Relaxed structures: Cmcm SrSn(010) on P-6m2 MoP(10-11)

3 cells of SrSn(010) on 5 of MoP(10-11), with [001] along [11-2-3]; the film is strained by +4.1% and −4.1% in the plane and +0.3% along its normal. The learned potential PET-MAD placed the film on the substrate, for up to three pairs of terminations. DFT then relaxed up to 6 Å on each side of the interface, with the rest of the substrate held and the rest of the film rigid, and the same atoms of each slab alone.

The interface (30 Mo, 30 P, 12 Sn and 12 Sr atoms), relaxed in r2SCAN+rVV10:
84
Lattice="-1.6146 4.2347 0 -14.5315 -4.2347 0 0 0 35.84" pbc="T T F"
P -14.534 -3.061 6.679
P -11.305 -3.061 6.679
P -9.69 1.174 6.679
P -6.461 1.174 6.679
P -3.232 1.174 6.679
Mo -14.534 -0.617 7.189
Mo -11.304 -0.617 7.189
Mo -8.075 -0.617 7.189
Mo -4.846 -0.617 7.189
Mo -3.231 3.618 7.189
P -12.92 -1.264 8.819
P -9.691 -1.264 8.819
P -6.461 -1.264 8.819
P -4.847 2.971 8.819
P -1.617 2.971 8.819
Mo -14.533 -3.096 9.18
Mo -11.304 -3.096 9.18
Mo -9.69 1.138 9.18
Mo -6.46 1.138 9.18
Mo -3.231 1.138 9.18
P -12.92 -3.699 10.912
P -11.305 0.536 10.912
P -8.076 0.536 10.912
P -4.847 0.536 10.912
P -1.617 0.536 10.912
Mo -12.918 -1.276 11.27
Mo -9.689 -1.276 11.27
Mo -6.46 -1.276 11.27
Mo -4.845 2.959 11.27
Mo -1.616 2.959 11.27
P -14.533 -1.86 13.03
P -11.306 -1.86 13.024
P -8.072 -1.848 13.029
P -6.457 2.377 13.038
P -3.223 2.362 13.035
Mo -11.31 0.566 13.34
Mo -12.925 -3.673 13.352
Mo -8.077 0.575 13.35
Mo -4.84 0.566 13.351
Mo -1.606 0.551 13.354
P -3.211 -0.075 15.082
P -12.917 -0.03 15.073
P -9.704 -0.007 15.069
P -6.458 -0.015 15.098
P -1.616 4.175 15.101
Mo -14.519 -1.856 15.472
Mo -11.333 -1.834 15.457
Mo -8.093 -1.808 15.458
Mo -6.475 2.413 15.47
Mo -3.199 2.354 15.475
P -9.736 -2.414 17.338
P -12.92 -2.506 17.36
Mo -12.923 -0.065 17.42
Mo -3.147 -0.129 17.405
Mo -9.757 0.005 17.408
Mo -6.508 -0.021 17.407
P -4.796 1.674 17.394
P -1.584 1.711 17.422
P -8.129 1.797 17.441
Mo -1.591 4.128 17.477
Sn -11.411 -0.208 19.82
Sr -14.257 -1.889 19.924
Sr -8.28 -1.47 19.864
Sn -2.977 3.519 19.974
Sr -4.481 0.332 20.198
Sn -7.249 1.508 21.131
Sn -11.19 -2.467 21.707
Sn -1.91 1.287 22.271
Sn -6.597 -0.649 22.93
Sr -9.923 0.572 23.113
Sr -15.091 -0.09 23.293
Sr -4.888 2.52 23.31
Sr -11.561 -1.821 26.054
Sr -6.717 -0.41 26.054
Sr -1.873 1.002 26.054
Sn -14.79 -0.408 26.777
Sn -9.946 1.003 26.777
Sn -5.102 2.415 26.777
Sn -13.984 -2.528 28.715
Sn -9.14 -1.116 28.715
Sn -4.296 0.295 28.715
Sr -12.366 0.294 29.255
Sr -7.522 1.705 29.255
Sr -2.678 3.117 29.255

The strained slab of Cmcm SrSn(010) alone (12 Sn and 12 Sr atoms), relaxed in r2SCAN+rVV10:
24
Lattice="-1.6146 4.2347 0 -14.5315 -4.2347 0 0 0 22.4" pbc="T T F"
Sr -14.019 -2.519 6.581
Sr -9.175 -1.108 6.581
Sr -4.332 0.304 6.581
Sn -12.405 0.304 7.154
Sn -7.561 1.716 7.154
Sn -2.717 3.127 7.154
Sn -11.598 -1.813 9.094
Sn -6.754 -0.402 9.094
Sn -1.91 1.01 9.094
Sr -14.827 -0.402 9.834
Sr -9.983 1.009 9.834
Sr -5.139 2.421 9.834
Sr -11.597 -1.818 12.554
Sr -6.753 -0.406 12.554
Sr -1.909 1.006 12.554
Sn -14.825 -0.405 13.277
Sn -9.982 1.007 13.277
Sn -5.138 2.419 13.277
Sn -14.02 -2.524 15.216
Sn -9.176 -1.113 15.216
Sn -4.332 0.299 15.216
Sr -12.402 0.297 15.756
Sr -7.558 1.709 15.756
Sr -2.714 3.12 15.756
